Relaxed surfaces of CuLi11Mo6O24 (P1)

Miller indices refer to the conventional cell with roughly a = 8.9 Å, b = 8.9 Å, c = 8.9 Å, alpha = 107.8°, beta = 107.8°, gamma = 107.8°. A slab's termination, or an adsorbate's site, needn't be the most stable one. Unless it was free, the lattice is the bulk crystal's, which may come from another functional.

A (01-1) slab (2 Cu, 22 Li, 12 Mo and 48 O atoms), relaxed in r2SCAN with the first 48 atoms held:
84
Lattice="8.8861 0 0 -3.4428 8.9042 0 0 0 31.1227" pbc="T T F"
O -0.093 4.364 11.733
O -1.13 7.118 11.713
O 1.143 1.301 11.887
O 4.312 7.603 12.052
O 6.621 1.816 12.243
O 5.581 4.555 12.241
Li 7.237 0.192 13.186
Mo 6.107 3.187 13.241
Li 4.926 6.163 13.189
Mo 1.305 1.354 13.648
Li -0.932 7.262 13.636
Li 0.23 4.361 13.684
O 2.636 0.267 14.115
O 4.736 2.667 14.249
O 1.608 3.03 14.153
O 0.606 6.194 14.171
O -0.205 0.768 14.346
O 7.413 3.677 14.321
O 3.436 5.696 14.416
O 2.414 8.439 14.373
O 6.306 6.654 14.461
Cu 4.392 0.786 14.852
Li 3.288 3.786 14.871
Mo 2.109 6.766 14.909
Mo 6.115 6.592 16.214
Li 8.353 0.662 16.255
Li 7.277 3.605 16.264
O 5.859 4.919 16.729
O 1.908 6.722 16.662
O 4.782 7.646 16.72
O 4.238 0.789 16.841
O 2.962 3.693 16.778
O 6.924 1.796 16.886
O -1.267 7.178 16.937
O 1.16 1.426 16.959
O 0.118 4.17 16.986
Li 2.534 0.097 17.465
Mo 1.447 3.103 17.462
Li 0.257 6.089 17.486
Mo 5.568 1.286 17.907
Li 4.44 4.282 17.905
Li 3.282 7.208 17.94
O 5.051 2.668 18.883
O 2.646 8.818 18.903
O 3.882 5.755 19.058
O 1.607 3.153 19.223
O 2.877 0.105 19.412
O 0.474 6.27 19.414
O 3.513 2.23 7.347
Mo 3.373 2.176 9.037
Li 2.223 5.126 9.328
Li 1.033 8.085 9.355
O 3.148 0.484 9.581
O 2.038 3.267 9.571
O 5.625 8.24 9.644
O -1.91 5.224 9.699
O 3.895 5.912 9.748
O 0.753 6.254 9.695
O 4.902 2.764 9.76
O 2.785 8.642 9.823
Li 5.267 4.575 10.213
Mo 4.156 7.589 10.287
Li 6.084 1.516 10.445
Mo -0.617 5.74 10.721
Li -1.731 8.739 10.689
Li 0.838 2.906 10.94
Li 1.866 1.532 20.188
Li 1.094 4.63 20.406
Mo -0.089 7.622 20.43
Li 5.551 2.957 20.696
Mo 4.053 5.757 20.824
Li 2.894 8.771 20.928
O 5.476 4.758 21.269
O 6.695 1.683 21.41
O -1.566 7.245 21.424
O 4.241 7.434 21.396
O -0.341 3.922 21.508
O 2.619 5.036 21.473
Cu -1.455 5.398 21.542
O 1.183 8.116 21.481
O 0.665 1.151 21.571
Li -3.032 8.236 21.931
Mo -0.649 2.25 22.116
O -0.764 2.211 23.808

A (01-1) slab (2 Cu, 22 Li, 12 Mo and 48 O atoms), relaxed in r2SCAN with the first 42 atoms held:
84
Lattice="8.8861 0 0 -3.4428 8.9042 0 0 0 29.0859" pbc="T T F"
Mo 3.376 2.138 11.616
Li 2.172 5.113 11.657
Li 1.095 8.055 11.666
O 3.12 0.466 12.131
O -0.831 2.269 12.065
O 2.043 3.192 12.122
O -1.944 5.24 12.244
O 5.666 8.144 12.181
O 4.88 2.725 12.339
O 0.742 6.246 12.289
O 3.864 5.877 12.362
O 2.822 8.62 12.389
Li 6.405 1.636 12.888
Li 5.238 4.547 12.868
Mo 4.151 7.553 12.865
Li 0.543 2.754 13.343
Mo -0.614 5.736 13.31
Li -1.742 8.733 13.308
O -0.093 4.364 14.306
O -1.13 7.118 14.286
O 1.143 1.301 14.461
O 4.312 7.603 14.625
O 6.621 1.816 14.817
O 5.581 4.555 14.814
Li 7.237 0.192 15.76
Mo 6.107 3.187 15.814
Li 4.926 6.163 15.762
Mo 1.305 1.354 16.221
Li -0.932 7.262 16.21
Li 0.23 4.361 16.257
O 2.636 0.267 16.688
O 1.608 3.03 16.726
O 0.606 6.194 16.744
O 4.736 2.667 16.822
O -0.205 0.768 16.919
O 7.413 3.677 16.895
O 2.414 8.439 16.947
O 3.436 5.696 16.99
O 6.306 6.654 17.034
Cu 4.392 0.786 17.426
Li 3.288 3.786 17.445
Mo 2.109 6.766 17.482
O 3.766 5.799 7.367
O 2.847 0.104 7.716
O 0.416 6.294 7.704
Li 2.225 1.515 8.697
Li 1.016 4.866 8.704
Mo -0.089 7.642 8.685
Mo 4.013 5.784 9.048
Li 5.255 2.8 9.221
O 5.375 4.646 9.41
O 6.764 1.714 9.576
O 4.325 7.46 9.633
Li 2.979 8.743 9.575
O -0.324 3.976 9.747
O -1.444 7.117 9.736
O 0.71 1.256 9.817
O 2.514 5.129 9.771
O 1.257 8.142 9.754
O 3.567 2.2 9.854
Cu -1.837 5.224 10.249
Mo -0.623 2.317 10.314
Li -2.899 8.196 10.27
Li 8.369 0.704 18.833
Li 7.304 3.583 18.844
Mo 6.1 6.587 18.782
O 1.908 6.721 19.248
O 2.969 3.769 19.331
O 5.84 4.928 19.32
O 4.764 7.629 19.3
O 4.222 0.772 19.429
O 6.933 1.794 19.38
O 1.157 1.434 19.456
O 0.084 4.216 19.539
O -1.282 7.188 19.507
Li 2.5 0.156 19.607
Li 0.212 6.056 19.808
Mo 1.438 3.128 20.003
Li 4.486 4.05 20.368
Li 3.238 7.397 20.425
Mo 5.606 1.289 20.459
O 5.116 2.658 21.417
O 2.685 8.831 21.427
O 1.606 3.165 21.694

A (10-1) slab (2 Cu, 22 Li, 12 Mo and 48 O atoms), relaxed in r2SCAN with the first 42 atoms held:
84
Lattice="8.8623 0 0 3.421 8.9126 0 0 0 29.12" pbc="T T F"
Mo 5.526 2.136 11.631
Li 6.698 5.113 11.651
Li 7.785 8.066 11.655
O 5.78 0.459 12.133
O 9.723 2.251 12.081
O 6.862 3.196 12.12
O 10.817 5.227 12.209
O 8.149 6.24 12.239
O 3.238 8.163 12.186
O 4.03 2.725 12.377
O 5.032 5.894 12.391
O 6.08 8.632 12.414
Li 2.51 1.637 12.917
Li 3.652 4.555 12.863
Mo 4.745 7.572 12.887
Mo 9.497 5.732 13.265
Li 10.624 8.758 13.297
Li 8.344 2.755 13.353
O 10.014 7.133 14.234
O 8.971 4.376 14.286
O 7.703 1.315 14.473
O 4.577 7.632 14.647
O 3.322 4.572 14.822
O 2.284 1.827 14.85
Li 1.682 0.194 15.813
Mo 2.8 3.208 15.829
Li 3.98 6.179 15.769
Mo 7.554 1.382 16.235
Li 8.661 4.389 16.238
Cu 9.815 7.37 16.184
O 6.188 0.352 16.738
O 7.288 3.065 16.728
O 8.277 6.214 16.748
O 9.056 0.771 16.934
O 4.15 2.702 16.853
O 1.487 3.707 16.897
O 5.446 5.74 17.021
O 6.506 8.472 17.006
O 2.608 6.672 17.052
Li 4.476 0.886 17.467
Li 5.605 3.82 17.466
Mo 6.782 6.798 17.516
O 5.033 5.727 7.374
O 6.092 0.08 7.711
O 8.492 6.275 7.719
Li 6.577 1.552 8.678
Li 7.879 4.853 8.719
Mo 8.996 7.635 8.685
Mo 4.854 5.788 9.061
Li 5.938 8.696 9.414
O 2.041 1.567 9.547
Cu 3.336 2.903 9.543
O 3.452 4.759 9.566
O 4.567 7.479 9.588
O 7.643 8.144 9.739
O 9.196 3.962 9.788
O 6.363 5.138 9.764
O 10.324 7.121 9.756
O 8.081 1.294 9.869
O 5.26 2.223 9.871
Mo 9.461 2.303 10.339
Li 10.637 5.33 10.275
Li 11.763 8.21 10.27
Li 0.556 0.722 18.85
Mo 2.83 6.608 18.811
Li 1.627 3.606 18.855
O 5.955 3.801 19.34
O 3.084 4.947 19.346
O 7.014 6.723 19.274
O 4.17 7.655 19.311
O 4.687 0.781 19.376
O 2.005 1.81 19.364
O 7.756 1.462 19.488
O 10.194 7.217 19.548
Li 6.406 0.179 19.578
O 8.836 4.24 19.569
Li 8.711 6.078 19.855
Mo 7.477 3.157 20.029
Mo 3.337 1.296 20.433
Li 4.443 4.072 20.384
Li 5.683 7.409 20.447
O 3.842 2.655 21.398
O 6.244 8.852 21.413
O 7.297 3.208 21.719

A (1-10) slab (2 Cu, 22 Li, 12 Mo and 48 O atoms), relaxed in r2SCAN with the first 42 atoms held:
84
Lattice="8.8744 0 0 -3.406 8.9184 0 0 0 29.0874" pbc="T T F"
Mo 3.374 2.147 11.583
Li 2.167 5.103 11.636
Li 1.108 8.044 11.627
O 3.131 0.455 12.084
O -0.841 2.233 12.078
O 2.031 3.19 12.097
O -1.942 5.244 12.231
O 5.64 8.146 12.17
O 4.873 2.729 12.32
O 0.738 6.242 12.267
O 3.842 5.871 12.355
O 2.796 8.622 12.388
Li 5.232 4.548 12.85
Li 6.371 1.616 12.889
Mo 4.119 7.548 12.863
Li 0.552 2.732 13.327
Mo -0.609 5.718 13.287
Cu -1.674 8.679 13.292
O -0.084 4.338 14.271
O -1.111 7.08 14.324
O 1.17 1.291 14.459
O 4.27 7.591 14.629
O 6.564 1.778 14.823
O 5.535 4.523 14.809
Li 4.907 6.151 15.745
Li 7.162 0.146 15.79
Mo 6.061 3.157 15.81
Mo 1.301 1.331 16.233
Li 0.214 4.343 16.235
Li -0.907 7.281 16.238
O 2.636 0.274 16.721
O 1.584 3.009 16.738
O 4.719 2.649 16.843
O 0.599 6.166 16.759
O -0.222 0.735 16.897
O 7.388 3.652 16.863
O 3.432 5.697 16.995
O 6.296 6.66 17.001
O 2.356 8.427 16.997
Li 3.267 3.776 17.435
Li 4.351 0.833 17.458
Mo 2.096 6.75 17.497
O 3.883 5.739 7.394
O 2.786 0.066 7.703
O 0.391 6.263 7.722
Li 2.233 1.515 8.671
Li 0.995 4.851 8.746
Mo -0.096 7.632 8.682
Mo 4.049 5.783 9.085
Li 5.278 2.868 9.267
Li 2.986 8.763 9.528
O 6.757 1.719 9.593
O 5.41 4.705 9.55
O 4.33 7.478 9.628
O 1.27 8.148 9.718
O 0.719 1.272 9.817
O 3.573 2.221 9.82
O -0.353 3.977 9.808
O 2.523 5.136 9.761
O -1.419 7.128 9.766
Mo -0.619 2.314 10.333
Li -1.812 5.334 10.277
Li -2.879 8.21 10.255
Mo 6.08 6.566 18.747
Li 8.327 0.633 18.814
Li 7.25 3.517 18.811
O 2.87 3.818 19.31
O 5.827 4.886 19.257
O 1.869 6.672 19.253
O 4.731 7.594 19.27
O 4.198 0.737 19.4
O 1.123 1.411 19.41
O 6.9 1.718 19.376
Li 2.471 0.122 19.542
O -1.298 7.172 19.491
O -0.004 4.173 19.564
Li 0.167 6.019 19.822
Mo 1.362 3.094 20.001
Cu 4.533 3.803 20.229
Mo 5.583 1.179 20.449
Li 3.255 7.237 20.44
O 2.685 8.709 21.379
O 5.126 2.53 21.496
O 1.516 3.086 21.691

A (101) slab (3 Cu, 33 Li, 18 Mo and 72 O atoms), relaxed in r2SCAN with the first 50 atoms held:
126
Lattice="8.8623 0 0 -0.018 14.3664 0 0 0 28.2919" pbc="T T F"
O 6.062 9.308 11.622
Li 1.744 8.424 11.746
O 6.242 0.252 11.819
Li 5.913 12.666 11.826
Li 0.923 1.674 12
O 0.575 14.082 12.013
Li 5.085 5.908 12.089
O 0.728 4.982 12.244
O 0.32 9.587 12.363
Li 3.968 2.885 12.562
O 8.087 2.327 12.674
O 3.597 4.785 12.663
Li 7.879 4.252 12.777
Mo 6.767 1.27 13.177
O 2.244 7.245 13.213
O 2.698 11.881 13.176
O 2.303 2.143 13.341
Mo 2.095 5.482 13.276
Li 5.913 8.8 13.539
Li 1.232 13.131 13.617
O 5.419 2.294 13.687
O 5.687 6.866 13.724
O 5.53 12.152 13.65
Mo 0.067 10.085 14.041
O 8.722 11.847 14.108
O 4.264 9.634 14.155
Mo 4.034 11.382 14.232
O 7.285 0.297 14.575
O 7.553 4.862 14.595
O 7.433 9.337 14.628
Li 2.885 8.361 14.656
Cu 7.068 12.713 14.807
Mo 2.016 1.643 15.018
O 1.829 4.986 14.958
Mo 6.203 5.884 15.103
O 1.403 9.593 15.099
O 1.829 14.25 15.073
Li 5.055 2.874 15.514
O 0.508 2.343 15.61
O 4.89 4.815 15.6
Li 0.146 4.246 15.711
O 3.759 11.888 15.908
O 3.351 2.114 16.079
Li 7.895 1.23 16.203
Li 3.201 5.472 16.282
O 3.512 7.425 16.275
O 6.725 6.888 16.469
Li 7.055 8.847 16.457
Li 2.355 13.08 16.546
O 6.861 12.155 16.701
O 0.477 7.233 7.38
Li 3.585 0.321 7.668
O 3.407 12.671 7.837
O 2.851 1.996 7.977
Li 0.852 5.479 7.999
O 1.787 9.683 8.03
O 6.201 11.832 8.049
Li 6.542 10.012 8.259
Li 2.043 11.483 8.389
Mo 0.696 8.458 8.611
O 5.205 0.094 8.776
O 5.475 4.929 8.81
Mo 4.902 12.71 8.81
O 2.416 4.664 9.048
O 4.968 9.295 8.953
O 8.044 9.258 9.112
O 8.352 5.046 9.24
Li 3.926 5.87 9.313
O 8.488 14.107 9.314
Li 8.45 1.577 9.378
Mo 2.64 2.916 9.444
O 6.903 2.571 9.616
Mo 6.797 4.337 9.773
O 1.402 7.587 10.034
O 1.443 12.048 10.118
Li 5.558 1.306 10.178
O 1.151 2.329 10.195
O 4.588 12.163 10.472
O 3.983 2.59 10.554
Cu 0.801 5.875 10.586
Mo 4.685 8.825 10.607
Mo 0.079 13.063 10.634
O 4.469 7.056 10.684
Li 7.76 10.02 10.991
O 7.597 11.995 11.07
O 3.206 9.584 11.209
Li 2.89 11.467 11.261
O 6.529 4.765 11.475
O 6.441 2.368 16.825
Li 1.156 10.076 16.963
O 0.878 11.946 17.077
O 5.351 9.451 17.297
Li 5.15 11.454 17.31
O 8.478 0.084 17.627
O 0.225 4.564 17.693
Mo 3.931 8.463 17.665
Mo 8.257 12.679 17.698
O 8.365 9.371 17.792
Li 3.268 1.554 17.9
O 3.048 4.82 18.065
Li 7.589 5.833 18.052
O 2.608 9.565 18.059
O 2.847 14.05 18.143
Mo 6.234 2.806 18.528
O 6.209 4.597 18.669
Mo 1.573 4.22 18.801
Cu 4.944 5.884 18.887
Li 0.263 1.269 18.959
O 4.695 2.141 19.103
O 1.825 2.447 19.137
O 4.161 7.496 19.139
O 4.905 12.235 19.154
O 7.987 12.192 19.349
O 7.573 2.205 19.46
O 7.856 7.049 19.474
Mo 8.09 8.808 19.457
Mo 3.417 13.136 19.574
Li 2.013 10.161 19.803
Li 6.394 11.467 20.02
O 2.224 11.971 20.081
O 6.778 9.645 20.239
O 1.341 5.123 20.276
Li 3.357 1.73 20.373
O 0.741 8.89 20.397
Li 0.684 6.848 20.539
O 3.636 14.317 20.851
